Relaxed surfaces of Al4O21Be15 (P31m)

Miller indices refer to the conventional cell with roughly a = 4.7 Å, c = 15.4 Å. A slab's termination, or an adsorbate's site, needn't be the most stable one. Unless it was free, the lattice is the bulk crystal's, which may come from another functional.

A (11-20) slab (20 Al, 75 Be and 105 O atoms), relaxed in r2SCAN with the first 80 atoms held:
200
Lattice="8.1535 0 0 0 15.4259 0 0 0 25.6885" pbc="T T F"
O 4.077 7.538 10.79
Be 1.424 10.613 10.845
Be 6.729 10.613 10.845
Al 1.358 0.004 10.884
Al 4.077 0.004 10.881
Al 6.796 0.004 10.884
O 1.357 3.17 10.884
O 4.077 3.17 10.88
O 6.797 3.17 10.884
Be 1.354 4.812 10.885
Be 4.077 4.812 10.878
Be 6.799 4.812 10.885
O 1.279 7.538 10.929
O 6.875 7.538 10.929
O 1.378 12.254 10.872
O 4.077 12.254 10.905
O 6.776 12.254 10.872
Be 4.077 10.613 10.959
Al 0 8.804 11.667
Be 0 12.772 11.667
Be 2.718 12.807 11.667
Be 5.436 12.807 11.667
O 0 14.413 11.667
O 2.718 14.428 11.667
O 5.436 14.428 11.667
O 4.077 5.346 12.433
Be 4.077 6.989 12.38
O 1.278 10.059 12.405
O 6.876 10.059 12.405
O 1.358 1.005 12.452
O 4.077 1.005 12.453
O 6.795 1.005 12.452
Be 1.359 2.639 12.452
Be 4.077 2.639 12.452
Be 6.794 2.639 12.452
O 1.375 5.346 12.461
O 6.778 5.346 12.461
Be 1.422 6.989 12.488
Be 6.732 6.989 12.488
O 4.077 10.059 12.546
O 0 7.538 13.144
Al 0 0.004 13.235
Al 2.719 0.004 13.237
Al 5.434 0.004 13.237
O 0 3.17 13.234
O 2.72 3.17 13.238
O 5.433 3.17 13.238
Be 0 4.812 13.231
Be 2.722 4.812 13.239
Be 5.431 4.812 13.239
Be 2.652 10.613 13.199
Be 5.501 10.613 13.199
O 2.699 12.254 13.226
O 5.454 12.254 13.226
O 2.798 7.538 13.283
O 5.355 7.538 13.283
Be 0 10.613 13.312
O 0 12.254 13.258
Al 4.077 8.804 14.021
Be 1.359 12.807 14.021
Be 4.077 12.772 14.021
Be 6.795 12.807 14.021
O 1.359 14.428 14.021
O 4.077 14.413 14.021
O 6.795 14.428 14.021
Be 0 6.989 14.733
O 0 1.005 14.806
O 2.718 1.005 14.805
O 5.435 1.005 14.805
Be 0 2.639 14.805
Be 2.718 2.639 14.806
Be 5.436 2.639 14.806
O 0 5.346 14.787
O 2.701 5.346 14.815
O 5.452 5.346 14.815
Be 2.655 6.989 14.842
Be 5.498 6.989 14.842
O 2.799 10.059 14.759
O 5.354 10.059 14.759
O 0 10.059 14.899
O 1.357 0.984 7.632
O 4.077 1.006 7.637
O 6.796 0.984 7.632
Be 0 11.294 7.613
O 1.239 10.281 7.708
O 6.914 10.281 7.708
O 4.077 5.324 7.836
O 1.365 5.419 7.85
O 6.789 5.419 7.85
O 4.077 10.047 7.881
Be 1.356 2.469 7.986
Be 4.077 2.492 7.991
Be 6.797 2.469 7.986
Be 4.077 6.799 8.076
Be 1.431 6.906 8.077
Be 6.723 6.906 8.077
Be 2.701 10.817 8.162
Be 5.452 10.817 8.162
Be 0 4.843 8.427
O 0 12.531 8.436
Al 0 0.091 8.469
Al 2.724 0.113 8.472
Al 5.429 0.113 8.472
O 0 3.142 8.465
O 2.707 3.133 8.489
O 5.446 3.133 8.489
Be 2.71 4.828 8.473
Be 5.444 4.828 8.473
O 0 7.579 8.493
Al 0 9.37 8.54
O 2.716 12.326 8.522
O 5.437 12.326 8.522
O 2.78 7.541 8.594
O 5.374 7.541 8.594
Be 1.387 12.824 9.186
Be 4.077 12.756 9.195
Be 6.766 12.824 9.186
O 1.375 14.52 9.212
O 4.077 14.505 9.19
O 6.778 14.52 9.212
Al 4.077 9.018 9.34
O 0 1.04 10.093
O 2.72 1.044 10.099
O 5.434 1.044 10.099
O 0 5.306 10.113
O 2.699 5.337 10.136
O 5.454 5.337 10.136
Be 0 2.647 10.158
Be 2.716 2.647 10.16
Be 5.437 2.647 10.16
Be 0 6.884 10.192
Be 2.684 7.008 10.2
Be 5.469 7.008 10.2
O 0 9.908 10.232
O 2.78 10.02 10.163
O 5.373 10.02 10.163
O 4.077 7.55 15.437
Be 1.352 4.795 15.541
Be 4.077 4.814 15.543
Be 6.801 4.795 15.541
O 1.278 7.521 15.534
O 6.876 7.521 15.534
Be 1.446 10.582 15.513
Be 6.708 10.582 15.513
Al 1.365 0.034 15.63
Al 4.077 0.022 15.629
Al 6.788 0.034 15.63
O 1.356 3.157 15.569
O 4.077 3.167 15.564
O 6.798 3.157 15.569
O 1.371 12.249 15.608
O 6.783 12.249 15.608
O 4.077 12.271 15.632
Be 4.077 10.634 15.683
Al 0 8.699 16.271
Be 0 12.811 16.258
Be 2.732 12.776 16.411
Be 5.422 12.776 16.411
O 0 14.414 16.413
O 2.714 14.442 16.403
O 5.44 14.442 16.403
Be 4.077 7.184 17.136
O 4.077 9.931 17.105
O 1.278 9.959 17.054
O 6.875 9.959 17.054
O 1.371 5.365 17.191
O 4.077 5.416 17.158
O 6.783 5.365 17.191
O 1.357 0.976 17.336
O 4.077 0.974 17.328
O 6.796 0.976 17.336
Be 4.077 2.637 17.279
Be 1.362 2.65 17.285
Be 6.792 2.65 17.285
Be 1.382 7.027 17.259
Be 6.771 7.027 17.259
Be 2.727 9.228 17.421
Be 5.427 9.228 17.421
Be 2.738 4.707 17.633
Be 5.416 4.707 17.633
Be 0 10.692 17.644
Be 0 4.705 17.654
O 0 7.613 17.715
O 2.711 7.729 17.727
O 5.442 7.729 17.727
O 0 3.222 17.877
O 2.725 3.225 17.87
O 5.428 3.225 17.87
O 2.714 12.427 18.012
O 5.44 12.427 18.012
O 0 12.227 18.057
Al 0 15.34 18.051
Al 2.719 15.31 18.052
Al 5.434 15.31 18.052
Be 1.387 12.97 18.505
Be 4.077 12.974 18.504
Be 6.767 12.97 18.505
O 1.335 14.468 18.879
O 4.077 14.5 18.911
O 6.819 14.468 18.879

A (10-10) slab (12 Al, 45 Be and 63 O atoms), relaxed in r2SCAN:
120
Lattice="4.7074 0 0 0 15.4259 0 0 0 24.9224" pbc="T T F"
O 3.004 0.998 6.826
O 0.131 14.439 6.834
Al 1.571 0 7.03
O 1.533 3.201 7.067
O 3.06 5.338 7.091
O 1.6 12.257 7.059
Be 2.887 2.508 7.208
Be 0.25 12.931 7.231
Be 1.68 4.704 7.277
Be 2.926 6.826 7.313
O 1.629 7.616 7.273
O 3.094 9.997 7.267
Be 1.79 10.769 7.286
Al 3.925 0.011 8.178
O 0.751 1.014 8.275
Be 0.713 2.658 8.329
O 3.856 3.125 8.337
O 4.002 12.301 8.347
O 2.394 14.426 8.284
Be 3.888 4.8 8.355
O 0.725 5.329 8.391
Be 0.689 7.025 8.392
Be 4.043 10.585 8.376
Be 2.431 12.786 8.351
O 3.825 7.494 8.469
Al 2.365 8.806 8.457
O 0.901 10.106 8.462
Al 1.572 0.013 9.706
O 3.13 0.996 9.654
Be 3.094 2.629 9.746
O 1.521 3.147 9.733
O 3.12 10.1 9.742
Be 0.047 12.827 9.748
O 0.013 14.455 9.654
Be 1.537 4.805 9.771
O 3.116 5.305 9.783
O 1.609 7.512 9.753
O 1.61 12.3 9.766
Be 3.155 6.968 9.872
Be 1.57 10.638 9.865
Be 3.916 10.637 11.05
Al 3.927 0.009 11.059
O 0.783 1.001 11.072
Be 0.754 2.634 11.095
O 3.888 3.141 11.098
Be 3.893 4.794 11.114
O 0.757 5.317 11.101
Be 0.808 6.975 11.058
O 3.959 12.296 11.082
Be 2.394 12.825 11.1
O 2.363 14.45 11.073
O 3.962 7.528 11.204
O 0.763 10.083 11.202
Al 1.572 0.01 12.461
O 3.141 0.997 12.461
Be 3.108 2.625 12.461
O 1.535 3.146 12.461
Be 1.534 4.797 12.461
O 3.089 5.326 12.461
Be 3.053 6.989 12.461
O 1.468 7.526 12.461
Al 0.009 8.809 12.461
O 3.26 10.088 12.461
Be 1.675 10.622 12.461
O 1.634 12.283 12.461
Be 0.042 12.795 12.461
O 0.009 14.436 12.461
O 3.962 7.528 13.719
O 0.763 10.083 13.72
Be 0.754 2.634 13.827
O 3.888 3.141 13.825
Be 3.893 4.794 13.808
O 0.757 5.317 13.822
O 3.959 12.296 13.841
Be 2.394 12.825 13.822
O 2.363 14.45 13.85
Al 3.927 0.009 13.864
O 0.783 1.001 13.85
Be 0.808 6.975 13.864
Be 3.916 10.637 13.873
O 3.116 5.305 15.14
Be 3.155 6.968 15.051
Be 1.57 10.638 15.057
Al 1.572 0.013 15.217
Be 3.094 2.629 15.176
O 1.521 3.147 15.189
Be 1.537 4.805 15.152
O 1.609 7.512 15.169
O 3.12 10.1 15.181
O 1.61 12.3 15.156
Be 0.047 12.827 15.174
O 3.13 0.996 15.268
O 0.013 14.455 15.268
O 0.725 5.329 16.531
Be 0.689 7.025 16.53
O 3.825 7.494 16.454
Al 2.365 8.806 16.466
O 0.901 10.106 16.46
Be 4.043 10.585 16.546
O 0.751 1.014 16.648
Be 0.713 2.658 16.593
O 3.856 3.125 16.585
Be 3.888 4.8 16.568
O 4.002 12.301 16.576
Be 2.431 12.786 16.572
O 2.394 14.426 16.638
Al 3.925 0.011 16.744
Be 1.68 4.704 17.645
Be 2.926 6.826 17.61
O 1.629 7.616 17.649
Be 1.79 10.769 17.637
Be 2.887 2.508 17.714
O 3.094 9.997 17.656
Be 0.25 12.931 17.692
O 3.06 5.338 17.831
Al 1.571 0 17.893
O 1.533 3.201 17.855
O 1.6 12.257 17.864
O 3.004 0.998 18.096
O 0.131 14.439 18.089

A (11-20) slab (20 Al, 75 Be and 105 O atoms), relaxed in r2SCAN with the first 73 atoms held:
200
Lattice="8.1535 0 0 0 15.4259 0 0 0 26.6211" pbc="T T F"
O 0 1.005 11.74
O 2.718 1.005 11.739
O 5.435 1.005 11.739
Be 0 2.639 11.739
Be 2.718 2.639 11.74
Be 5.436 2.639 11.74
O 0 5.346 11.721
O 2.701 5.346 11.749
O 5.452 5.346 11.749
Be 0 6.989 11.667
O 2.799 10.059 11.693
O 5.354 10.059 11.693
Be 2.655 6.989 11.776
Be 5.498 6.989 11.776
O 0 10.059 11.834
O 4.077 7.538 12.432
Al 1.358 0.004 12.525
Al 4.077 0.004 12.523
Al 6.796 0.004 12.525
O 1.357 3.17 12.526
O 4.077 3.17 12.522
O 6.797 3.17 12.526
Be 1.354 4.812 12.527
Be 4.077 4.812 12.519
Be 6.799 4.812 12.527
Be 1.424 10.613 12.486
Be 6.729 10.613 12.486
O 1.378 12.254 12.513
O 4.077 12.254 12.546
O 6.776 12.254 12.513
O 1.279 7.538 12.571
O 6.875 7.538 12.571
Be 4.077 10.613 12.6
Al 0 8.804 13.309
Be 0 12.772 13.309
Be 2.718 12.807 13.309
Be 5.436 12.807 13.309
O 0 14.413 13.309
O 2.718 14.428 13.309
O 5.436 14.428 13.309
Be 4.077 6.989 14.021
O 1.278 10.059 14.047
O 6.876 10.059 14.047
O 1.358 1.005 14.093
O 4.077 1.005 14.094
O 6.795 1.005 14.093
Be 1.359 2.639 14.094
Be 4.077 2.639 14.093
Be 6.794 2.639 14.094
O 1.375 5.346 14.103
O 4.077 5.346 14.074
O 6.778 5.346 14.103
Be 1.422 6.989 14.13
Be 6.732 6.989 14.13
O 4.077 10.059 14.187
O 0 7.538 14.785
Be 2.652 10.613 14.84
Be 5.501 10.613 14.84
Al 0 0.004 14.877
Al 2.719 0.004 14.879
Al 5.434 0.004 14.879
O 0 3.17 14.875
O 2.72 3.17 14.879
O 5.433 3.17 14.879
Be 0 4.812 14.873
Be 2.722 4.812 14.881
Be 5.431 4.812 14.881
O 2.798 7.538 14.924
O 5.355 7.538 14.924
O 0 12.254 14.9
O 2.699 12.254 14.867
O 5.454 12.254 14.867
Be 0 10.613 14.954
O 0 1.048 6.883
O 2.726 1.029 6.869
O 5.428 1.029 6.869
O 0 5.31 7.119
O 2.694 5.422 7.132
O 5.459 5.422 7.132
Be 0 2.533 7.259
Be 2.731 2.51 7.252
Be 5.423 2.51 7.252
O 0 10.004 7.252
Be 0 6.776 7.366
Be 2.717 6.938 7.403
Be 5.436 6.938 7.403
Al 4.077 0.089 7.673
Al 1.363 0.167 7.694
Al 6.79 0.167 7.694
Be 1.376 4.837 7.743
Be 6.777 4.837 7.743
Be 4.077 4.899 7.723
O 4.077 12.46 7.682
O 1.371 3.142 7.78
O 6.783 3.142 7.78
O 4.077 3.161 7.76
O 1.348 12.307 7.81
O 6.805 12.307 7.81
O 1.279 7.537 7.918
O 4.077 7.476 7.865
O 6.875 7.537 7.918
Be 1.152 10.826 7.891
Be 7.001 10.826 7.891
Be 2.772 12.801 8.298
Be 5.381 12.801 8.298
Be 0 12.876 8.38
O 0 14.527 8.399
O 2.686 14.538 8.417
O 5.467 14.538 8.417
Al 0 8.86 8.653
O 4.077 1.037 9.337
O 1.352 1.047 9.354
O 6.802 1.047 9.354
Be 1.362 2.66 9.434
Be 4.077 2.658 9.423
Be 6.792 2.66 9.434
O 1.372 5.335 9.434
O 4.077 5.3 9.419
O 6.782 5.335 9.434
Be 4.077 6.954 9.387
O 1.282 10.099 9.365
O 6.872 10.099 9.365
Be 1.427 6.985 9.5
Be 6.726 6.985 9.5
O 4.077 9.971 9.565
Be 2.732 10.641 10.032
Be 5.421 10.641 10.032
O 0 7.536 10.116
O 2.712 12.278 10.143
O 5.442 12.278 10.143
Al 0 15.419 10.099
Al 2.72 15.41 10.087
Al 5.433 15.41 10.087
O 0 3.172 10.172
O 2.719 3.163 10.178
O 5.435 3.163 10.178
Be 0 4.834 10.154
Be 2.725 4.829 10.168
Be 5.428 4.829 10.168
O 0 12.297 10.207
O 2.782 7.502 10.256
O 5.371 7.502 10.256
Be 0 10.677 10.253
Be 4.077 12.761 10.814
Al 4.077 8.846 10.941
Be 1.381 12.795 10.859
Be 6.773 12.795 10.859
O 4.077 14.442 10.915
O 1.36 14.453 10.917
O 6.794 14.453 10.917
Be 4.077 12.861 15.328
Al 4.077 8.724 15.583
Be 1.355 12.806 15.591
Be 6.798 12.806 15.591
O 1.362 14.406 15.696
O 4.077 14.377 15.697
O 6.792 14.406 15.696
Be 0 6.932 16.315
O 0 5.306 16.439
O 2.796 10.176 16.418
O 5.358 10.176 16.418
Be 0 2.643 16.54
Be 2.722 2.646 16.542
Be 5.431 2.646 16.542
O 2.714 5.365 16.527
O 5.44 5.365 16.527
O 0 10.156 16.509
O 2.726 0.945 16.604
O 5.428 0.945 16.604
O 0 0.951 16.614
Be 2.673 7.082 16.607
Be 5.481 7.082 16.607
Be 1.365 4.665 16.95
Be 6.788 4.665 16.95
Be 4.077 4.688 16.968
O 4.077 7.704 17.071
Be 4.077 10.763 17.054
O 1.36 3.181 17.179
O 4.077 3.196 17.176
O 6.793 3.181 17.179
O 1.24 7.531 17.156
O 6.914 7.531 17.156
Be 1.456 10.584 17.248
Be 6.697 10.584 17.248
O 1.383 12.296 17.316
O 6.77 12.296 17.316
Al 1.361 15.33 17.309
Al 4.077 15.327 17.321
Al 6.793 15.33 17.309
Al 0 8.683 17.637
O 4.077 12.198 17.671
Be 0 12.963 17.733
Be 2.721 12.956 17.878
Be 5.432 12.956 17.878
O 0 14.435 18.137
O 2.717 14.459 18.161
O 5.437 14.459 18.161
O 1.259 9.901 18.701
O 6.895 9.901 18.701
Be 0 10.206 19.317

A (11-21) slab (20 Al, 75 Be and 105 O atoms), relaxed in r2SCAN with the first 80 atoms held:
200
Lattice="8.1535 0 0 -4.0767 15.6044 0 0 0 26.3042" pbc="T T F"
Al 0 0.95 11.186
Al 2.719 0.95 11.188
Al 5.434 0.95 11.188
O -2.799 11.12 11.176
O 2.799 11.12 11.176
O 0 11.142 11.315
Be 0 8.081 11.614
Be 2.655 8.098 11.721
Be 5.498 8.098 11.721
O -1.378 13.414 11.656
O 1.378 13.414 11.656
O 4.077 13.419 11.688
O 0 6.466 11.914
O 2.701 6.47 11.942
O 5.452 6.47 11.942
Be -1.424 11.788 11.876
Be 1.424 11.788 11.876
Be 4.077 11.805 11.989
O 1.359 0.079 12.114
O 4.077 0.064 12.116
O 6.795 0.079 12.114
Be 0 3.792 12.341
Be 2.718 3.793 12.341
Be 5.436 3.793 12.341
O 4.077 8.74 12.286
O -1.279 8.761 12.424
O 1.279 8.761 12.424
Be 0 14.046 12.364
Be -2.718 14.081 12.359
Be 2.718 14.081 12.359
O 0 2.177 12.588
O 2.718 2.177 12.587
O 5.435 2.177 12.587
Be -1.354 6.059 12.791
Be 1.354 6.059 12.791
Be 4.077 6.058 12.784
O 1.357 4.435 13.038
O 4.077 4.435 13.034
O 6.797 4.435 13.038
Al 0 10.124 12.962
Al 1.358 1.305 13.515
Al 4.077 1.305 13.513
Al 6.796 1.305 13.515
O -1.278 11.475 13.502
O 1.278 11.475 13.502
O 4.077 11.497 13.641
Be 4.077 8.436 13.94
Be -1.422 8.453 14.048
Be 1.422 8.453 14.048
O -2.699 13.769 13.982
O 0 13.774 14.015
O 2.699 13.769 13.982
O 4.077 6.821 14.241
Be -2.652 12.143 14.203
Be 2.652 12.143 14.203
O -1.375 6.825 14.269
O 1.375 6.825 14.269
Be 0 12.16 14.316
O 0 0.419 14.443
O 2.718 0.434 14.441
O 5.436 0.434 14.441
O 0 9.095 14.613
Be 1.359 4.148 14.668
Be 4.077 4.148 14.668
Be 6.794 4.148 14.668
Be -1.359 14.436 14.685
Be 1.359 14.436 14.685
Be 4.077 14.401 14.691
O 2.798 9.116 14.75
O 5.355 9.116 14.75
O 1.358 2.532 14.914
O 4.077 2.532 14.915
O 6.795 2.532 14.914
Be 0 6.413 15.111
Be 2.722 6.414 15.118
Be 5.431 6.414 15.118
Al 4.077 10.479 15.289
O 0 4.79 15.361
O 2.72 4.79 15.365
O 5.433 4.79 15.365
O 0 5.766 7.382
O 2.69 5.864 7.372
O 5.464 5.864 7.372
Be 0 7.266 7.423
Be 2.709 7.417 7.414
Be 5.444 7.417 7.414
O 2.718 1.441 7.846
O 5.435 1.441 7.846
O 0 1.451 7.846
O 4.077 7.992 7.783
O -1.27 8.102 7.818
O 1.27 8.102 7.818
Be 0 2.978 7.96
Be 2.724 2.97 7.956
Be 5.429 2.97 7.956
Be 4.077 5.453 8.033
Be -1.372 5.378 8.06
Be 1.372 5.378 8.06
O 4.077 3.69 8.35
O 1.366 3.681 8.37
O 6.787 3.681 8.37
Al 0 9.588 8.581
Al 1.355 0.684 8.789
Al 4.077 0.682 8.792
Al 6.798 0.684 8.789
O -1.241 10.806 8.834
O 1.241 10.806 8.834
O 4.077 10.753 8.977
Be -2.669 11.488 9.17
Be 2.669 11.488 9.17
O -2.701 13.087 9.293
O 2.701 13.087 9.293
Be 4.077 7.736 9.375
Be 0 11.649 9.418
O 0 13.178 9.398
Be -1.441 7.767 9.464
Be 1.441 7.767 9.464
O 4.077 6.065 9.647
O -1.371 6.105 9.653
O 1.371 6.105 9.653
O -1.367 15.396 9.678
O 1.367 15.396 9.678
O 4.077 15.379 9.666
Be 4.077 13.587 9.83
Be -1.384 13.675 9.882
Be 1.384 13.675 9.882
O 0 8.358 10.02
Be 1.362 3.467 10.066
Be 4.077 3.48 10.055
Be 6.792 3.467 10.066
O 2.778 8.364 10.137
O 5.376 8.364 10.137
O 1.357 1.857 10.285
O 4.077 1.858 10.283
O 6.797 1.857 10.285
Be 0 5.735 10.433
Be 2.725 5.737 10.45
Be 5.428 5.737 10.45
Al 4.077 9.941 10.558
O 0 4.08 10.728
O 2.716 4.076 10.736
O 5.437 4.076 10.736
Al 0 1.716 15.838
Al 2.717 1.731 15.841
Al 5.437 1.731 15.841
O -2.786 11.915 15.877
O 2.786 11.915 15.877
O 0 11.923 16.016
Be 0 8.757 16.199
Be 2.686 8.922 16.436
Be 5.467 8.922 16.436
O -1.372 14.154 16.378
O 1.372 14.154 16.378
O 4.077 14.189 16.386
Be -1.45 12.467 16.5
Be 1.45 12.467 16.5
O 0 7.161 16.592
Be 4.077 12.496 16.633
O 2.71 7.214 16.668
O 5.444 7.214 16.668
Be 0 14.851 16.707
O 1.365 0.795 16.809
O 4.077 0.781 16.808
O 6.788 0.795 16.809
Be -2.723 14.856 16.805
Be 2.723 14.856 16.805
O 4.077 9.589 16.861
O -1.249 9.48 17.002
O 1.249 9.48 17.002
Be 0 4.543 17.087
Be 2.721 4.551 17.09
Be 5.433 4.551 17.09
Be -1.363 6.599 17.183
Be 1.363 6.599 17.183
Be 4.077 6.627 17.198
Al 0 10.641 17.324
O 0 2.857 17.438
O 2.72 2.858 17.43
O 5.433 2.858 17.43
O 1.357 5.162 17.64
O 4.077 5.176 17.636
O 6.796 5.162 17.64
O -1.289 12.229 18.228
O 1.289 12.229 18.228
Al 1.358 1.916 18.28
Al 4.077 1.921 18.28
Al 6.796 1.916 18.28
O 4.077 12.356 18.265
Be -2.698 12.848 18.647
Be 2.698 12.848 18.647
Be 0 12.976 18.662
O -2.689 14.435 18.991
O 2.689 14.435 18.991
O 0 14.461 19.11
O 0 1.121 19.214
O 2.717 1.166 19.238
O 5.436 1.166 19.238
Be 4.077 15.186 19.199
Be -1.36 15.239 19.256
Be 1.36 15.239 19.256

A (2-1-11) slab (20 Al, 75 Be and 105 O atoms), relaxed in r2SCAN with the first 69 atoms held:
200
Lattice="8.1535 0 0 4.0767 15.6044 0 0 0 25.4415" pbc="T T F"
O 6.876 9.123 10.633
O 9.431 9.123 10.633
Be 2.722 3.81 10.666
Be 5.431 3.81 10.666
Be 8.153 3.811 10.659
O 4.077 9.102 10.772
O 8.153 6.519 10.983
O 2.798 6.498 11.121
O 5.355 6.498 11.121
Be 2.652 9.551 11.501
Be 5.501 9.551 11.501
Be 8.153 9.534 11.614
O 4.077 15.414 11.641
O 6.795 15.414 11.64
O 9.512 15.414 11.64
O 5.454 11.169 11.775
O 8.153 11.164 11.808
O 10.852 11.169 11.775
Be 2.718 1.426 11.887
Be 5.436 1.426 11.887
Be 8.153 1.426 11.887
Al 4.077 7.638 12.041
O 2.701 4.1 12.305
O 5.452 4.1 12.305
O 8.153 4.105 12.277
Al 5.434 14.306 12.266
Al 8.153 14.307 12.264
Al 10.872 14.306 12.266
Be 8.153 5.736 12.472
Be 2.655 5.72 12.579
Be 5.498 5.72 12.579
Be 4.077 11.561 12.64
Be 6.795 11.595 12.645
Be 9.512 11.595 12.645
O 1.357 1.831 12.744
O 4.077 1.832 12.74
O 6.797 1.831 12.744
O 4.077 13.183 12.887
O 6.795 13.198 12.89
O 9.512 13.198 12.89
Be 1.354 3.455 12.993
Be 4.077 3.456 12.985
Be 6.799 3.455 12.993
O 2.799 8.768 12.96
O 5.354 8.768 12.96
O 8.153 8.746 13.099
O 4.077 6.164 13.31
O 6.875 6.143 13.447
O 9.432 6.143 13.447
Be 6.729 9.196 13.828
Be 9.578 9.196 13.828
Be 4.077 9.179 13.94
O 5.435 15.059 13.967
O 8.153 15.059 13.968
O 10.872 15.059 13.967
O 4.077 10.809 14.134
O 6.776 10.814 14.102
O 9.531 10.814 14.102
Be 1.359 1.071 14.214
Be 4.077 1.071 14.214
Be 6.794 1.071 14.214
Al 8.153 7.283 14.368
O 1.375 3.745 14.632
O 4.077 3.75 14.603
O 6.778 3.745 14.632
Al 4.077 13.951 14.591
Al 6.796 13.951 14.593
Al 9.511 13.951 14.593
Be 4.077 5.381 14.798
O 2.717 0.573 6.815
O 5.436 0.573 6.815
O 8.153 0.586 6.81
O 5.463 12.024 6.937
O 10.844 12.024 6.937
O 8.153 11.878 7.095
Be 4.077 12.375 7.342
Be 2.717 1.965 7.424
Be 5.437 1.965 7.424
Be 8.153 1.972 7.429
Be 8.153 10.49 7.418
Al 5.432 15.153 7.481
Al 8.153 15.183 7.502
Al 10.875 15.153 7.481
Be 6.709 12.396 7.644
Be 9.598 12.396 7.644
O 8.153 4.76 7.71
O 4.077 7.075 7.692
Al 4.077 8.793 7.713
O 2.706 4.861 7.764
O 5.448 4.861 7.764
O 1.368 2.53 8.031
O 6.786 2.53 8.031
O 4.077 2.553 8.004
Be 2.662 6.345 7.981
Be 5.491 6.345 7.981
O 4.077 14.044 8.015
O 6.813 14.033 8.029
O 9.493 14.033 8.029
Be 4.077 4.211 8.217
Be 8.153 6.161 8.171
Be 1.37 4.174 8.285
Be 6.784 4.174 8.285
O 8.153 9.402 8.422
O 2.782 9.492 8.494
O 5.372 9.492 8.494
O 6.857 6.856 8.769
O 9.45 6.856 8.769
Be 6.658 10 9.225
Be 9.649 10 9.225
O 1.364 0.205 9.254
O 4.077 0.218 9.262
O 6.79 0.205 9.254
Be 4.077 10.063 9.446
O 6.789 11.552 9.45
O 9.518 11.552 9.45
Be 1.36 1.766 9.605
Be 4.077 1.777 9.61
Be 6.793 1.766 9.605
O 4.077 11.567 9.602
Al 8.153 8.067 9.754
Al 4.077 14.636 9.847
Al 6.796 14.656 9.867
Al 9.511 14.656 9.867
O 4.077 4.42 9.978
O 1.379 4.452 9.996
O 6.775 4.452 9.996
Be 6.74 6.05 10.288
Be 9.567 6.05 10.288
Be 8.153 11.935 10.252
Be 5.434 11.978 10.268
Be 10.872 11.978 10.268
O 2.721 2.195 10.393
O 5.433 2.195 10.393
O 8.153 2.193 10.385
O 5.445 13.596 10.506
O 8.153 13.578 10.501
O 10.862 13.596 10.506
Be 4.077 5.815 10.551
Be 1.437 5.384 14.941
Be 6.717 5.384 14.941
Be 5.435 11.229 14.929
Be 8.153 11.2 14.913
Be 10.872 11.229 14.929
O 2.721 1.461 15.032
O 5.433 1.461 15.032
O 8.153 1.467 15.03
O 6.891 8.463 15.238
O 9.416 8.463 15.238
O 5.437 12.826 15.216
O 8.153 12.811 15.217
O 10.87 12.826 15.216
Be 2.725 3.099 15.279
Be 5.429 3.099 15.279
Be 8.153 3.111 15.275
O 4.077 8.476 15.376
O 8.153 5.852 15.565
O 2.8 5.757 15.663
O 5.353 5.757 15.663
Be 2.635 8.743 16.124
Be 5.519 8.743 16.124
Be 8.153 8.809 16.292
O 4.077 14.62 16.443
O 6.794 14.624 16.434
O 9.513 14.624 16.434
O 5.462 10.494 16.464
O 8.153 10.5 16.503
O 10.845 10.494 16.464
Be 8.153 0.687 16.648
Be 2.717 0.694 16.65
Be 5.437 0.694 16.65
Al 4.077 6.944 16.822
O 8.153 3.422 16.942
O 2.707 3.371 16.963
O 5.447 3.371 16.963
Al 5.433 13.455 16.973
Al 8.153 13.467 16.974
Al 10.874 13.455 16.973
Be 4.077 11.005 17.067
Be 6.792 11.053 17.099
Be 9.515 11.053 17.099
Be 8.153 5.163 17.237
O 1.352 1.158 17.317
O 4.077 1.155 17.323
O 6.801 1.158 17.317
Be 1.344 2.666 17.318
Be 4.077 2.665 17.339
Be 6.809 2.666 17.318
Be 2.697 5.034 17.264
Be 5.456 5.034 17.264
O 2.657 7.903 17.41
O 5.496 7.903 17.41
O 8.153 7.944 17.59
O 4.077 12.445 17.63
O 6.795 12.481 17.662
O 9.512 12.481 17.662
Be 6.801 7.148 17.758
Be 9.506 7.148 17.758
O 4.077 5.487 17.852
O 6.799 5.603 17.859
O 9.508 5.603 17.859
